Relaxed structures from a DFT study of Cu on Co's site at the basal ⟨a⟩ edge dislocation in Co (P63/mmc)

They can include metastable forms and reference structures, such as a clean host or a free molecule. Learned potentials proposed many of the starting structures, and made any amorphous part.

The defect in the dipole's cell (Co743Cu, net moment 1233.4 μB), relaxed in RPBE with the first 500 atoms held:
744
Lattice="39.1538 0 0 0.0682 24.4975 2.1788 0 0 8.7151" pbc="T T T"
Co 9.427 5.296 0.511
Co 12.111 5.293 0.528
Co 4.012 5.225 0.642
Co 6.728 5.303 0.561
Co 14.832 5.261 0.603
Co 19.924 0.987 0.742
Co 38.115 0.956 0.746
Co 1.569 1.085 0.725
Co 17.309 1.12 0.718
Co 4.181 1.202 0.7
Co 14.694 1.227 0.691
Co 6.795 1.272 0.68
Co 9.428 1.291 0.673
Co 12.07 1.279 0.676
Co 25.227 4.828 0.71
Co 27.77 4.785 0.712
Co 30.311 4.782 0.713
Co 32.853 4.818 0.712
Co 22.678 4.904 0.705
Co 35.397 4.888 0.71
Co 20.113 5.01 0.694
Co 37.952 4.985 0.704
Co 1.378 5.101 0.686
Co 17.511 5.135 0.667
Co 27.724 0.73 0.791
Co 30.327 0.726 0.792
Co 25.126 0.775 0.777
Co 32.924 0.762 0.779
Co 35.516 0.841 0.763
Co 22.529 0.862 0.76
Co 5.88 9.446 0.857
Co 10.704 9.447 0.927
Co 8.297 9.457 0.914
Co 13.114 9.45 0.887
Co 8.098 3.301 1.234
Co 10.758 3.294 1.22
Co 2.815 3.167 1.345
Co 16.056 3.208 1.316
Co 5.452 3.277 1.287
Co 13.414 3.287 1.257
Co 29.032 2.748 1.447
Co 23.881 2.838 1.432
Co 26.457 2.773 1.443
Co 31.605 2.765 1.446
Co 34.178 2.823 1.438
Co 21.295 2.939 1.408
Co 36.756 2.914 1.421
Co 0.197 3.033 1.391
Co 18.688 3.068 1.37
Co 31.555 6.834 1.409
Co 34.058 6.886 1.416
Co 36.555 6.968 1.428
Co 39.034 7.077 1.449
Co 36.426 11.074 1.426
Co 36.335 15.195 1.408
Co 19.091 7.109 1.463
Co 2.326 7.209 1.496
Co 16.668 7.256 1.538
Co 38.873 11.199 1.466
Co 2.159 11.333 1.507
Co 38.774 15.333 1.453
Co 2.073 15.455 1.482
Co 4.541 15.55 1.504
Co 7.018 15.61 1.521
Co 9.498 15.634 1.53
Co 11.977 15.621 1.527
Co 14.454 15.571 1.511
Co 4.726 7.351 1.606
Co 4.603 11.448 1.552
Co 7.053 11.51 1.598
Co 9.497 11.519 1.625
Co 11.937 11.513 1.614
Co 14.385 11.471 1.573
Co 7.105 7.394 1.748
Co 14.284 7.38 1.679
Co 9.499 7.357 1.81
Co 11.901 7.366 1.789
Co 8.084 5.301 2.708
Co 10.768 5.293 2.689
Co 13.466 5.29 2.739
Co 2.685 5.163 2.847
Co 16.184 5.202 2.819
Co 5.364 5.279 2.782
Co 34.017 8.931 2.846
Co 36.408 13.135 2.837
Co 36.248 17.255 2.838
Co 23.828 0.813 2.948
Co 21.228 0.921 2.93
Co 36.815 0.895 2.934
Co 0.264 1.021 2.915
Co 2.875 1.147 2.892
Co 18.617 1.054 2.909
Co 5.487 1.244 2.867
Co 16.001 1.18 2.883
Co 8.109 1.286 2.854
Co 10.75 1.288 2.852
Co 13.384 1.26 2.861
Co 26.499 4.802 2.89
Co 29.041 4.779 2.891
Co 31.582 4.795 2.891
Co 34.124 4.849 2.89
Co 23.953 4.862 2.887
Co 36.673 4.933 2.886
Co 0.084 5.042 2.875
Co 21.398 4.954 2.88
Co 18.818 5.07 2.862
Co 36.488 9.019 2.867
Co 38.945 9.135 2.894
Co 2.234 9.27 2.934
Co 38.848 13.268 2.879
Co 2.138 13.397 2.919
Co 38.682 17.392 2.898
Co 2 17.507 2.923
Co 4.494 17.596 2.936
Co 14.507 17.618 2.94
Co 6.996 17.656 2.944
Co 9.501 17.681 2.947
Co 12.005 17.668 2.946
Co 1.774 21.559 2.94
Co 17.234 21.588 2.938
Co 4.356 21.657 2.92
Co 6.929 21.723 2.91
Co 12.077 21.736 2.91
Co 14.652 21.68 2.919
Co 9.502 21.751 2.907
Co 26.424 0.747 2.964
Co 29.026 0.724 2.973
Co 31.626 0.739 2.966
Co 34.22 0.796 2.95
Co 16.754 9.315 2.956
Co 4.665 9.403 2.997
Co 14.325 9.43 3.032
Co 4.591 13.5 2.958
Co 14.402 13.522 2.971
Co 7.047 13.562 2.987
Co 9.499 13.581 2.998
Co 11.949 13.57 2.994
Co 35.703 21.3 3.024
Co 38.328 21.434 2.974
Co 9.501 9.449 3.107
Co 7.091 9.462 3.068
Co 11.908 9.45 3.091
Co 6.774 3.299 3.437
Co 9.428 3.297 3.399
Co 12.088 3.293 3.412
Co 1.503 3.099 3.549
Co 17.375 3.14 3.523
Co 4.133 3.23 3.496
Co 14.736 3.26 3.465
Co 25.169 2.801 3.617
Co 27.744 2.755 3.625
Co 30.319 2.752 3.626
Co 32.892 2.789 3.622
Co 22.59 2.884 3.6
Co 35.466 2.864 3.609
Co 19.995 3.001 3.57
Co 38.051 2.971 3.586
Co 32.807 6.855 3.591
Co 35.308 6.923 3.6
Co 37.798 7.02 3.615
Co 1.109 7.141 3.646
Co 35.2 11.022 3.585
Co 37.65 11.134 3.625
Co 37.553 15.265 3.612
Co 0.845 15.397 3.647
Co 3.142 19.59 3.646
Co 15.861 19.616 3.647
Co 5.689 19.667 3.643
Co 8.231 19.712 3.642
Co 10.772 19.718 3.642
Co 13.314 19.685 3.644
Co 36.955 23.383 3.635
Co 0.411 23.512 3.613
Co 18.601 23.545 3.607
Co 3.012 23.633 3.595
Co 5.606 23.722 3.579
Co 13.402 23.739 3.573
Co 15.998 23.662 3.589
Co 8.2 23.768 3.565
Co 10.802 23.773 3.561
Co 17.873 7.18 3.671
Co 3.531 7.281 3.721
Co 0.939 11.266 3.665
Co 3.38 11.396 3.708
Co 15.61 11.429 3.727
Co 3.305 15.506 3.672
Co 5.779 15.585 3.692
Co 8.258 15.627 3.706
Co 10.738 15.632 3.709
Co 13.216 15.601 3.699
Co 37.147 19.369 3.677
Co 0.583 19.487 3.654
Co 31.726 23.219 3.678
Co 34.343 23.275 3.661
Co 15.473 7.331 3.782
Co 5.828 11.487 3.755
Co 8.277 11.519 3.794
Co 10.717 11.517 3.803
Co 13.16 11.499 3.775
Co 5.916 7.396 3.861
Co 13.095 7.382 3.925
Co 8.299 7.373 3.97
Co 10.701 7.354 3.988
Co 6.728 5.302 4.919
Co 9.427 5.296 4.868
Co 12.111 5.294 4.886
Co 14.694 1.227 5.049
Co 6.795 1.272 5.037
Co 9.428 1.291 5.031
Co 12.07 1.279 5.034
Co 1.378 5.101 5.043
Co 17.511 5.135 5.024
Co 4.011 5.226 4.999
Co 14.831 5.261 4.96
Co 35.254 8.971 5.035
Co 37.628 13.2 5.037
Co 27.724 0.73 5.149
Co 25.126 0.775 5.135
Co 32.924 0.762 5.137
Co 35.516 0.841 5.121
Co 22.529 0.862 5.118
Co 19.924 0.987 5.099
Co 38.115 0.956 5.104
Co 1.569 1.085 5.083
Co 17.309 1.12 5.075
Co 4.181 1.202 5.058
Co 25.227 4.828 5.067
Co 27.77 4.785 5.07
Co 30.311 4.782 5.07
Co 32.853 4.818 5.07
Co 22.678 4.904 5.063
Co 35.397 4.888 5.068
Co 20.113 5.01 5.052
Co 37.952 4.985 5.061
Co 37.719 9.074 5.058
Co 1.014 9.201 5.09
Co 3.45 9.34 5.14
Co 0.915 13.334 5.078
Co 3.363 13.453 5.117
Co 37.459 17.326 5.054
Co 0.76 17.452 5.092
Co 3.245 17.555 5.109
Co 5.744 17.63 5.119
Co 13.257 17.647 5.123
Co 8.248 17.673 5.125
Co 10.753 17.679 5.126
Co 0.477 21.499 5.134
Co 3.067 21.612 5.108
Co 15.941 21.639 5.106
Co 5.642 21.695 5.093
Co 8.215 21.742 5.087
Co 10.789 21.749 5.087
Co 13.364 21.713 5.092
Co 30.327 0.726 5.15
Co 5.88 9.446 5.214
Co 15.539 9.382 5.171
Co 13.114 9.45 5.245
Co 5.819 13.536 5.153
Co 8.274 13.576 5.174
Co 10.724 13.579 5.176
Co 13.175 13.552 5.164
Co 34.384 21.243 5.232
Co 37.018 21.367 5.176
Co 10.704 9.447 5.285
Co 8.297 9.457 5.272
Co 5.452 3.278 5.645
Co 8.099 3.301 5.591
Co 10.759 3.294 5.577
Co 13.414 3.287 5.615
Co 0.197 3.033 5.748
Co 18.688 3.068 5.727
Co 2.815 3.167 5.703
Co 16.056 3.208 5.674
Co 6.902 23.75 5.75
Co 9.5 23.775 5.739
Co 12.103 23.761 5.744
Co 29.031 2.748 5.805
Co 23.881 2.838 5.789
Co 26.457 2.773 5.801
Co 31.605 2.765 5.803
Co 34.178 2.823 5.795
Co 21.295 2.939 5.766
Co 36.756 2.914 5.778
Co 31.555 6.834 5.767
Co 34.058 6.886 5.774
Co 36.555 6.968 5.786
Co 19.091 7.109 5.82
Co 39.034 7.077 5.806
Co 36.426 11.074 5.784
Co 38.873 11.199 5.823
Co 36.335 15.195 5.766
Co 38.774 15.333 5.81
Co 2.073 15.455 5.839
Co 38.447 19.429 5.842
Co 1.865 19.542 5.828
Co 4.416 19.633 5.823
Co 6.96 19.694 5.821
Co 9.501 19.72 5.82
Co 12.043 19.706 5.822
Co 14.587 19.655 5.824
Co 33.036 23.24 5.85
Co 35.649 23.324 5.827
Co 38.261 23.447 5.803
Co 19.906 23.478 5.797
Co 1.712 23.575 5.783
Co 17.298 23.608 5.777
Co 4.309 23.683 5.766
Co 14.7 23.706 5.76
Co 2.326 7.209 5.854
Co 16.668 7.256 5.895
Co 2.159 11.333 5.865
Co 4.603 11.448 5.91
Co 14.385 11.471 5.93
Co 4.541 15.55 5.861
Co 7.018 15.61 5.879
Co 9.498 15.634 5.888
Co 11.977 15.621 5.884
Co 14.454 15.571 5.869
Co 35.831 19.305 5.878
Co 4.726 7.352 5.964
Co 14.284 7.38 6.036
Co 7.053 11.51 5.956
Co 9.497 11.519 5.982
Co 11.937 11.513 5.972
Co 7.105 7.393 6.106
Co 11.901 7.366 6.147
Co 9.498 7.357 6.167
Co 10.768 5.293 7.047
Co 5.364 5.28 7.14
Co 8.084 5.301 7.065
Co 13.467 5.29 7.097
Co 2.875 1.147 7.249
Co 5.487 1.244 7.225
Co 16.001 1.18 7.24
Co 8.109 1.286 7.211
Co 10.75 1.288 7.21
Co 13.385 1.26 7.218
Co 26.499 4.802 7.247
Co 29.041 4.779 7.249
Co 31.582 4.795 7.249
Co 34.124 4.849 7.248
Co 23.953 4.862 7.244
Co 36.673 4.933 7.244
Co 0.084 5.042 7.233
Co 21.398 4.954 7.237
Co 18.818 5.07 7.22
Co 2.685 5.163 7.205
Co 16.184 5.202 7.176
Co 34.017 8.931 7.204
Co 36.488 9.019 7.225
Co 36.408 13.135 7.194
Co 38.848 13.268 7.237
Co 36.248 17.255 7.195
Co 26.424 0.747 7.322
Co 29.026 0.724 7.33
Co 31.626 0.739 7.323
Co 23.828 0.813 7.305
Co 34.22 0.796 7.308
Co 21.228 0.921 7.288
Co 36.815 0.895 7.292
Co 0.264 1.021 7.273
Co 18.617 1.054 7.266
Co 38.945 9.135 7.252
Co 2.234 9.27 7.291
Co 16.754 9.314 7.314
Co 2.138 13.397 7.276
Co 4.591 13.5 7.315
Co 14.402 13.522 7.328
Co 7.047 13.562 7.345
Co 38.682 17.392 7.256
Co 2 17.507 7.28
Co 4.494 17.596 7.293
Co 14.507 17.618 7.297
Co 6.996 17.656 7.302
Co 9.501 17.681 7.305
Co 12.005 17.668 7.304
Co 38.328 21.434 7.332
Co 1.774 21.558 7.298
Co 17.234 21.588 7.296
Co 4.356 21.658 7.278
Co 6.929 21.723 7.268
Co 12.077 21.736 7.267
Co 14.652 21.68 7.276
Co 9.502 21.751 7.265
Co 4.665 9.403 7.354
Co 14.325 9.43 7.389
Co 7.091 9.461 7.426
Co 11.908 9.45 7.449
Co 9.499 13.581 7.356
Co 11.949 13.57 7.351
Co 35.703 21.3 7.382
Co 9.501 9.449 7.464
Co 6.773 3.299 7.794
Co 9.428 3.296 7.756
Co 12.088 3.293 7.769
Co 14.736 3.26 7.823
Co 19.995 3.001 7.927
Co 38.051 2.971 7.944
Co 1.503 3.099 7.906
Co 17.375 3.14 7.881
Co 4.133 3.23 7.853
Co 32.807 6.855 7.948
Co 35.2 11.022 7.943
Co 5.605 23.722 7.937
Co 13.402 23.739 7.93
Co 15.998 23.662 7.947
Co 8.2 23.768 7.922
Co 10.802 23.773 7.919
Co 25.169 2.801 7.975
Co 27.744 2.755 7.982
Co 30.319 2.752 7.983
Co 32.892 2.789 7.979
Co 22.59 2.884 7.958
Co 35.466 2.864 7.967
Co 35.308 6.923 7.958
Co 37.798 7.02 7.973
Co 1.109 7.141 8.003
Co 17.873 7.18 8.028
Co 37.65 11.134 7.982
Co 0.939 11.266 8.022
Co 37.553 15.265 7.969
Co 0.845 15.397 8.005
Co 3.305 15.506 8.03
Co 5.779 15.585 8.049
Co 37.147 19.368 8.035
Co 0.583 19.487 8.012
Co 3.142 19.59 8.003
Co 15.861 19.616 8.005
Co 5.689 19.667 8
Co 8.231 19.712 7.999
Co 10.772 19.718 8
Co 13.314 19.685 8.001
Co 31.726 23.219 8.035
Co 34.343 23.275 8.018
Co 36.955 23.383 7.993
Co 0.411 23.512 7.971
Co 18.601 23.545 7.965
Co 3.012 23.633 7.953
Co 3.531 7.281 8.078
Co 15.473 7.33 8.139
Co 3.38 11.396 8.066
Co 15.61 11.429 8.085
Co 5.828 11.487 8.112
Co 13.16 11.5 8.132
Co 8.258 15.627 8.063
Co 10.738 15.632 8.067
Co 13.216 15.601 8.056
Co 5.916 7.397 8.218
Co 8.276 11.519 8.152
Co 10.717 11.517 8.16
Co 8.298 7.372 8.327
Co 10.701 7.354 8.346
Co 13.095 7.382 8.282
Co 35.254 8.971 9.392
Co 37.719 9.074 9.416
Co 1.014 9.201 9.448
Co 37.628 13.2 9.395
Co 0.915 13.334 9.435
Co 37.459 17.326 9.411
Co 0.76 17.452 9.449
Co 5.642 21.695 9.45
Co 8.215 21.742 9.444
Co 10.789 21.749 9.444
Co 13.364 21.713 9.449
Co 3.45 9.34 9.498
Co 15.539 9.382 9.529
Co 3.363 13.453 9.475
Co 5.819 13.536 9.511
Co 8.274 13.576 9.531
Co 10.724 13.579 9.534
Co 13.175 13.551 9.521
Co 3.245 17.555 9.466
Co 5.744 17.63 9.477
Co 13.257 17.647 9.48
Co 8.248 17.673 9.482
Co 10.753 17.679 9.484
Co 37.018 21.367 9.533
Co 0.477 21.499 9.492
Co 3.066 21.612 9.465
Co 15.941 21.639 9.463
Co 34.384 21.243 9.589
Co 1.712 23.575 10.14
Co 17.298 23.608 10.134
Co 4.309 23.683 10.124
Co 6.902 23.75 10.108
Co 14.7 23.706 10.117
Co 9.5 23.776 10.097
Co 12.103 23.761 10.102
Co 35.831 19.305 10.236
Co 38.447 19.429 10.2
Co 1.865 19.542 10.185
Co 4.416 19.632 10.18
Co 6.96 19.694 10.178
Co 9.501 19.72 10.178
Co 12.043 19.706 10.179
Co 14.587 19.655 10.181
Co 33.036 23.24 10.207
Co 35.649 23.324 10.184
Co 38.261 23.447 10.16
Co 19.906 23.478 10.154
Co 26.546 6.839 1.409
Co 29.05 6.819 1.407
Co 24.046 6.897 1.416
Co 21.556 6.99 1.432
Co 26.616 10.942 1.367
Co 29.067 10.916 1.355
Co 31.517 10.929 1.363
Co 24.161 11 1.395
Co 33.972 10.98 1.388
Co 21.71 11.097 1.434
Co 21.812 15.221 1.413
Co 19.269 11.233 1.478
Co 16.831 11.371 1.525
Co 19.377 15.364 1.46
Co 16.922 15.484 1.489
Co 29.08 17.147 2.539
Co 26.686 17.139 2.573
Co 31.478 17.116 2.58
Co 26.63 12.977 2.749
Co 29.073 12.978 2.729
Co 31.513 12.982 2.747
Co 33.858 17.12 2.709
Co 24.298 17.164 2.711
Co 24.103 8.94 2.848
Co 26.582 8.882 2.831
Co 29.059 8.865 2.824
Co 31.539 8.88 2.83
Co 24.177 13.028 2.794
Co 33.963 13.03 2.79
Co 21.735 13.16 2.844
Co 21.908 17.282 2.843
Co 21.638 9.041 2.872
Co 19.189 9.169 2.905
Co 19.298 13.3 2.888
Co 16.854 13.429 2.931
Co 19.474 17.421 2.902
Co 17 17.535 2.927
Co 22.459 21.326 3.021
Co 19.834 21.465 2.972
Co 25.101 21.224 3.082
Co 27.754 21.206 3.128
Co 30.414 21.201 3.129
Co 33.064 21.208 3.082
Co 27.889 15.049 3.424
Co 30.278 15.047 3.429
Co 27.84 10.928 3.536
Co 30.291 10.92 3.536
Co 32.694 15.042 3.48
Cu 25.459 15.058 3.483
Co 27.799 6.824 3.587
Co 30.303 6.821 3.586
Co 22.798 6.939 3.603
Co 25.295 6.865 3.591
Co 20.319 7.046 3.623
Co 25.389 10.935 3.558
Co 32.744 10.949 3.552
Co 22.936 11.044 3.591
Co 20.489 11.164 3.635
Co 35.12 15.126 3.555
Co 23.02 15.152 3.558
Co 20.599 15.294 3.618
Co 21.213 23.411 3.63
Co 18.05 11.304 3.68
Co 18.15 15.428 3.654
Co 15.69 15.532 3.68
Co 34.491 19.245 3.731
Co 23.66 19.27 3.733
Co 21.009 19.397 3.677
Co 18.42 19.517 3.656
Co 26.449 23.228 3.675
Co 29.088 23.209 3.682
Co 23.829 23.294 3.656
Co 26.394 19.214 3.811
Co 29.078 19.204 3.847
Co 31.768 19.196 3.811
Co 27.87 17.136 4.726
Co 30.277 17.136 4.728
Co 25.483 17.136 4.83
Co 32.667 17.1 4.814
Co 27.851 12.983 4.916
Co 30.29 12.979 4.912
Co 32.737 12.999 4.945
Co 25.341 8.908 5.019
Co 27.819 8.868 5.005
Co 30.299 8.867 5.004
Co 32.778 8.901 5.016
Co 22.869 8.986 5.038
Co 25.404 12.99 4.957
Co 22.954 13.095 5
Co 35.186 13.076 4.992
Co 20.517 13.229 5.045
Co 23.106 17.203 4.97
Co 35.048 17.182 4.96
Co 20.411 9.101 5.066
Co 17.97 9.241 5.106
Co 18.076 13.368 5.089
Co 15.629 13.481 5.131
Co 20.696 17.354 5.056
Co 18.24 17.482 5.096
Co 15.755 17.58 5.113
Co 18.531 21.529 5.132
Co 23.779 21.265 5.231
Co 21.143 21.395 5.174
Co 26.425 21.207 5.29
Co 29.084 21.204 5.314
Co 31.741 21.198 5.288
Co 26.664 15.046 5.646
Co 31.482 15.039 5.627
Co 29.075 15.052 5.603
Co 26.615 10.94 5.723
Co 29.065 10.916 5.713
Co 31.516 10.929 5.72
Co 33.972 10.98 5.746
Co 24.242 15.082 5.719
Co 33.905 15.072 5.695
Co 26.547 6.839 5.767
Co 29.05 6.818 5.765
Co 24.045 6.897 5.775
Co 21.556 6.989 5.79
Co 24.161 10.998 5.752
Co 21.711 11.096 5.792
Co 19.269 11.233 5.836
Co 21.812 15.221 5.773
Co 19.377 15.364 5.816
Co 16.922 15.484 5.847
Co 19.71 19.459 5.843
Co 17.138 19.57 5.829
Co 22.521 23.348 5.822
Co 25.137 23.254 5.846
Co 16.831 11.371 5.882
Co 25.021 19.22 5.95
Co 22.324 19.33 5.877
Co 27.767 23.214 5.858
Co 30.409 23.209 5.859
Co 27.741 19.203 6.014
Co 30.421 19.201 6.015
Co 33.13 19.204 5.951
Co 26.678 17.126 6.942
Co 29.077 17.146 6.897
Co 31.477 17.116 6.936
Co 26.629 12.988 7.111
Co 29.071 12.98 7.086
Co 31.512 12.983 7.103
Co 33.963 13.03 7.147
Co 24.298 17.136 7.077
Co 33.857 17.12 7.066
Co 24.104 8.945 7.206
Co 26.58 8.886 7.189
Co 29.059 8.864 7.182
Co 31.539 8.88 7.188
Co 21.638 9.04 7.23
Co 24.179 13.044 7.158
Co 21.736 13.159 7.2
Co 19.297 13.3 7.246
Co 21.907 17.281 7.199
Co 19.189 9.169 7.263
Co 16.854 13.429 7.289
Co 19.473 17.421 7.259
Co 17 17.534 7.285
Co 19.834 21.464 7.33
Co 25.102 21.225 7.44
Co 33.064 21.207 7.44
Co 22.46 21.324 7.38
Co 27.754 21.205 7.486
Co 30.415 21.201 7.485
Co 30.278 15.047 7.786
Co 32.691 15.042 7.836
Co 25.458 15.055 7.846
Co 27.871 15.051 7.789
Co 27.798 6.824 7.944
Co 30.303 6.821 7.944
Co 25.295 6.866 7.948
Co 27.841 10.923 7.895
Co 30.29 10.92 7.893
Co 32.744 10.949 7.909
Co 25.389 10.957 7.915
Co 23.03 15.148 7.92
Co 35.119 15.126 7.912
Co 22.798 6.94 7.96
Co 20.319 7.045 7.98
Co 22.935 11.041 7.95
Co 20.489 11.164 7.992
Co 18.05 11.304 8.037
Co 20.598 15.294 7.976
Co 18.152 15.428 8.012
Co 15.69 15.532 8.037
Co 21.01 19.396 8.035
Co 18.421 19.517 8.013
Co 26.449 23.228 8.033
Co 29.088 23.209 8.039
Co 23.829 23.294 8.014
Co 21.213 23.41 7.987
Co 34.491 19.244 8.089
Co 23.665 19.265 8.086
Co 26.391 19.207 8.168
Co 29.08 19.205 8.204
Co 31.768 19.195 8.168
Co 27.88 17.144 9.084
Co 30.283 17.137 9.085
Co 25.492 17.118 9.172
Co 32.669 17.1 9.171
Co 25.405 13.009 9.306
Co 27.853 12.982 9.27
Co 30.292 12.979 9.269
Co 32.738 12.999 9.303
Co 35.187 13.076 9.35
Co 23.109 17.205 9.321
Co 35.049 17.182 9.318
Co 25.341 8.909 9.376
Co 27.819 8.872 9.362
Co 30.299 8.867 9.361
Co 32.778 8.901 9.373
Co 22.87 8.989 9.396
Co 20.411 9.101 9.423
Co 22.956 13.097 9.356
Co 20.517 13.229 9.402
Co 18.077 13.368 9.446
Co 20.696 17.355 9.415
Co 17.97 9.241 9.464
Co 15.628 13.481 9.489
Co 18.241 17.481 9.453
Co 15.755 17.58 9.47
Co 21.144 21.395 9.532
Co 18.531 21.529 9.489
Co 26.426 21.211 9.645
Co 31.742 21.198 9.646
Co 23.779 21.265 9.588
Co 29.085 21.206 9.671
Co 26.681 15.046 9.978
Co 31.485 15.038 9.987
Co 29.082 15.053 9.956
Co 24.239 15.092 10.052
Co 33.906 15.072 10.052
Co 22.326 19.33 10.234
Co 19.71 19.459 10.2
Co 17.138 19.57 10.187
Co 27.767 23.215 10.216
Co 30.41 23.209 10.217
Co 22.521 23.348 10.179
Co 25.137 23.255 10.204
Co 25.029 19.227 10.303
Co 33.129 19.204 10.309
Co 27.736 19.207 10.372
Co 30.42 19.201 10.373
